Relaxed surfaces of Cu2HgSiSe2S2 (C2)

Miller indices refer to the conventional cell with roughly a = 12.0 Å, b = 5.7 Å, c = 5.7 Å, beta = 117.1°. A slab's termination, or an adsorbate's site, needn't be the most stable one. Unless it was free, the lattice is the bulk crystal's, which may come from another functional.

A (100) slab (6 Cu, 3 Hg, 6 S, 6 Se and 3 Si atoms), relaxed in r2SCAN:
24
Lattice="5.6052 0 0 0 5.6129 0 0 0 30.0075" pbc="T T F"
Cu 0.104 0.101 8.178
Se 4.355 1.895 8.182
S 1.376 4.026 8.37
Hg 2.861 0.215 9.617
Si 0.094 2.98 9.733
S 1.23 1.721 11.069
Se 4.373 4.211 11.157
Cu 2.756 2.825 12.35
Cu 5.561 0.348 12.366
Se 1.586 4.6 13.564
S 4.034 1.449 13.653
Si 2.874 0.234 15.004
Hg 5.595 3.04 15.004
Se 1.586 1.48 16.443
S 4.034 4.632 16.355
Cu 5.561 0.119 17.642
Cu 2.756 3.255 17.658
Se 4.373 1.87 18.85
S 1.23 4.36 18.939
Si 0.094 3.101 20.274
Hg 2.861 0.252 20.391
S 1.376 2.055 21.638
Cu 0.104 0.366 21.83
Se 4.355 4.185 21.826

A (100) slab (6 Cu, 3 Hg, 6 S, 6 Se and 3 Si atoms), relaxed in r2SCAN with the first 8 atoms held:
24
Lattice="5.6052 0 0 0 5.6129 0 0 0 28.8014" pbc="T T F"
Cu 2.787 3.09 12.362
Cu 5.59 5.563 12.357
Se 4.413 1.722 13.564
S 1.259 4.18 13.654
Hg 2.821 0.156 15.004
Si 0.102 2.962 15.004
S 1.259 1.745 16.354
Se 4.413 4.202 16.444
Hg 4.501 4.062 6.099
Se 1.621 4.363 8.445
S 4.174 1.311 8.608
Si 2.829 0.153 9.74
Cu 3.109 2.936 9.674
Cu 0.029 5.563 9.688
Se 1.476 1.456 11.093
S 4.024 4.516 11.086
Cu 0.031 0.331 17.719
Cu 2.799 2.824 17.713
S 4.106 1.456 18.92
Se 1.581 4.535 18.853
Si 2.953 0.177 20.236
Hg 0.087 3.011 20.768
S 4.05 4.639 21.597
Se 1.719 1.329 21.747

A (001) slab (12 Cu, 6 Hg, 12 S, 12 Se and 6 Si atoms), relaxed in r2SCAN with the first 22 atoms held:
48
Lattice="6.577 0 0 1.8 10.1417 0 0 0 29.1039" pbc="T T F"
Se 6.59 1.324 11.326
Se 4.201 6.395 11.326
Hg 1.142 3.616 12.058
Hg 5.331 8.686 12.058
Se 3.628 3.027 12.79
Se 7.817 8.098 12.79
Cu 0.28 0.149 13.454
Cu 4.468 5.22 13.454
S 6.627 4.828 14.089
S 4.239 9.899 14.089
Si 3.536 1.553 14.552
Si 7.725 6.624 14.552
S 5.62 1.256 15.015
S 3.231 6.327 15.015
Cu 6.693 3.169 15.65
Cu 4.304 8.24 15.65
Se 2.342 2.421 16.314
Se 6.53 7.491 16.314
Hg 3.471 4.712 17.046
Hg 7.659 9.783 17.046
Se 5.957 4.124 17.778
Se 3.568 9.194 17.778
Se 1.166 1.932 7.71
Se 5.666 6.751 7.662
Hg 3.464 7.751 8.031
Cu 6.103 8.788 8.84
Cu 2.187 3.68 8.96
S 4.418 3.654 8.95
S 1.764 8.94 9.143
Si 1.186 0.67 9.474
Si 5.407 5.38 9.597
S 3.247 0.177 10.04
S 0.949 5.231 10.027
Cu 4.378 2.108 10.594
Cu 1.977 7.176 10.646
Cu 2.507 1.276 18.499
Cu 6.794 6.33 18.474
S 4.713 0.871 19.015
S 2.394 5.938 19.087
Si 5.929 2.584 19.516
Si 3.369 7.838 19.623
S 5.578 7.633 19.975
Cu 2.682 3.984 20.14
S 1.315 2.216 20.165
Cu 7.132 9.269 20.221
Hg 5.383 5.554 21.074
Se 4.655 3.241 21.385
Se 2.434 8.639 21.437

A (110) slab (12 Cu, 6 Hg, 12 S, 12 Se and 6 Si atoms), relaxed in r2SCAN with the first 20 atoms held:
48
Lattice="6.6432 0 0 1.769 10.1125 0 0 0 28.9976" pbc="T T F"
Hg 0.651 3.343 12.023
Hg 4.857 8.399 12.023
Se 6.157 1.055 12.755
Se 3.72 6.112 12.755
Cu 3.931 1.95 13.23
Cu 1.494 7.006 13.23
Se 7.089 4.983 14.104
Se 4.652 10.039 14.104
Si 0.652 0.228 14.572
Si 4.859 5.284 14.572
S 3.824 3.434 14.962
S 8.031 8.49 14.962
Cu 1.679 3.61 15.708
Cu 5.885 8.666 15.708
S 0.71 1.608 16.227
S 4.916 6.664 16.227
Hg 4.93 2.203 16.975
Hg 2.493 7.259 16.975
Se 1.355 4.972 17.707
Se 5.561 10.028 17.707
Se 2.068 2.242 7.685
Se 6.05 6.969 7.728
Hg 6.792 9.288 7.983
Cu 6.969 3.119 8.877
Se 2.716 5.921 8.888
Cu 4.134 7.804 8.94
Se 5.283 1.318 9.142
Si 2.951 1.483 9.556
Si 7.296 6.376 9.638
S 3.761 9.68 10.046
S 6.096 4.654 10.144
Cu 3.859 4.815 10.674
Cu 8.21 9.867 10.677
S 7.309 7.833 11.241
S 3.067 2.764 11.3
Cu 1.554 0.829 18.208
Cu 5.801 5.935 18.226
Se 4.678 3.868 19.053
Se 2.348 8.894 19.085
Si 6.721 9.047 19.479
Si 2.457 4.357 19.609
S 1.299 2.444 19.898
S 5.81 7.261 20.064
Cu 5.743 2.155 20.25
Cu 3.603 7.146 20.187
Hg 3.025 1.234 20.92
S 2.444 5.558 21.242
S 5.126 0.245 21.264
